Relaxed structures: Au(001) on PbF2(111) (fluorite structure)

The metal film is strained to fit the substrate, and the learned potential PET-MAD placed it. DFT then relaxed the substrate's upper half and the film's two nearest planes, with the rest of the film rigid.

The substrate's slab alone (48 F and 24 Pb atoms), relaxed in r2SCAN+rVV10:
72
Lattice="8.3307 0 0 0 14.4292 0 0 0 28.1106" pbc="T T F"
F 4.164 2.404 5.5
F 8.329 2.404 5.5
F 2.081 6.011 5.5
F 6.247 6.011 5.5
F 4.164 9.618 5.5
F 8.329 9.618 5.5
F 2.081 13.226 5.5
F 6.247 13.226 5.5
Pb 2.078 1.2 6.155
Pb 6.244 1.2 6.155
Pb 4.161 4.807 6.155
Pb 8.326 4.807 6.155
Pb 2.078 8.414 6.155
Pb 6.244 8.414 6.155
Pb 4.161 12.021 6.155
Pb 8.326 12.021 6.155
F 4.164 -0.001 7.05
F 8.329 -0.001 7.05
F 2.082 3.606 7.05
F 6.247 3.606 7.05
F 4.164 7.213 7.05
F 8.329 7.213 7.05
F 2.082 10.821 7.05
F 6.247 10.821 7.05
F 2.081 1.201 8.611
F 6.246 1.201 8.611
F 4.163 4.808 8.611
F 8.329 4.808 8.611
F 2.081 8.415 8.611
F 6.246 8.415 8.611
F 4.163 12.023 8.611
F 8.329 12.023 8.611
Pb 0 0 9.525
Pb 4.165 0 9.525
Pb 2.083 3.607 9.525
Pb 6.248 3.607 9.525
Pb 0 7.215 9.525
Pb 4.165 7.215 9.525
Pb 2.083 10.822 9.525
Pb 6.248 10.822 9.525
F 4.163 2.403 10.438
F 8.329 2.403 10.438
F 2.081 6.011 10.438
F 6.246 6.011 10.438
F 4.163 9.618 10.438
F 8.329 9.618 10.438
F 2.081 13.225 10.438
F 6.246 13.225 10.438
F 2.08 3.604 11.998
F 6.245 3.604 11.998
F 4.163 7.212 11.998
F 8.328 7.212 11.998
F 2.08 10.819 11.998
F 6.245 10.819 11.998
F 4.163 14.426 11.998
F 8.328 14.426 11.998
Pb 4.162 2.403 12.891
Pb 8.327 2.403 12.891
Pb 2.079 6.01 12.891
Pb 6.244 6.01 12.891
Pb 4.162 9.618 12.891
Pb 8.327 9.618 12.891
Pb 2.079 13.225 12.891
Pb 6.244 13.225 12.891
F 2.079 1.199 13.55
F 6.245 1.199 13.55
F 4.162 4.807 13.55
F 8.327 4.807 13.55
F 2.079 8.414 13.55
F 6.245 8.414 13.55
F 4.162 12.021 13.55
F 8.327 12.021 13.55

The strained film alone (60 Au atoms), relaxed in r2SCAN+rVV10:
60
Lattice="8.3307 0 0 0 14.4292 0 0 0 28.1106" pbc="T T F"
Au 1.137 2.445 15.669
Au 3.914 2.445 15.669
Au 6.691 2.445 15.669
Au 1.138 5.33 15.669
Au 3.914 5.33 15.669
Au 6.691 5.33 15.669
Au 1.137 8.216 15.669
Au 3.914 8.216 15.669
Au 6.691 8.216 15.669
Au 1.138 11.102 15.669
Au 3.914 11.102 15.669
Au 6.691 11.102 15.669
Au 1.138 13.988 15.669
Au 3.914 13.988 15.669
Au 6.691 13.988 15.669
Au 2.526 1.003 17.783
Au 5.303 1.003 17.783
Au 8.08 1.003 17.783
Au 2.526 3.889 17.783
Au 5.303 3.889 17.783
Au 8.08 3.889 17.783
Au 2.526 6.775 17.783
Au 5.303 6.775 17.783
Au 8.08 6.775 17.783
Au 2.526 9.66 17.783
Au 5.303 9.66 17.783
Au 8.08 9.66 17.783
Au 2.526 12.546 17.783
Au 5.303 12.546 17.783
Au 8.08 12.546 17.783
Au 1.141 2.45 19.898
Au 3.918 2.45 19.898
Au 6.695 2.45 19.898
Au 1.141 5.336 19.898
Au 3.918 5.336 19.898
Au 6.695 5.336 19.898
Au 1.141 8.222 19.898
Au 3.918 8.222 19.898
Au 6.695 8.222 19.898
Au 1.141 11.107 19.898
Au 3.918 11.107 19.898
Au 6.695 11.107 19.898
Au 1.141 13.993 19.898
Au 3.918 13.993 19.898
Au 6.695 13.993 19.898
Au 2.529 1.007 21.948
Au 5.306 1.007 21.948
Au 8.083 1.007 21.948
Au 2.529 3.893 21.948
Au 5.306 3.893 21.948
Au 8.083 3.893 21.948
Au 2.529 6.779 21.948
Au 5.306 6.779 21.948
Au 8.083 6.779 21.948
Au 2.53 9.665 21.948
Au 5.306 9.665 21.948
Au 8.083 9.665 21.948
Au 2.53 12.55 21.948
Au 5.306 12.55 21.948
Au 8.083 12.55 21.948
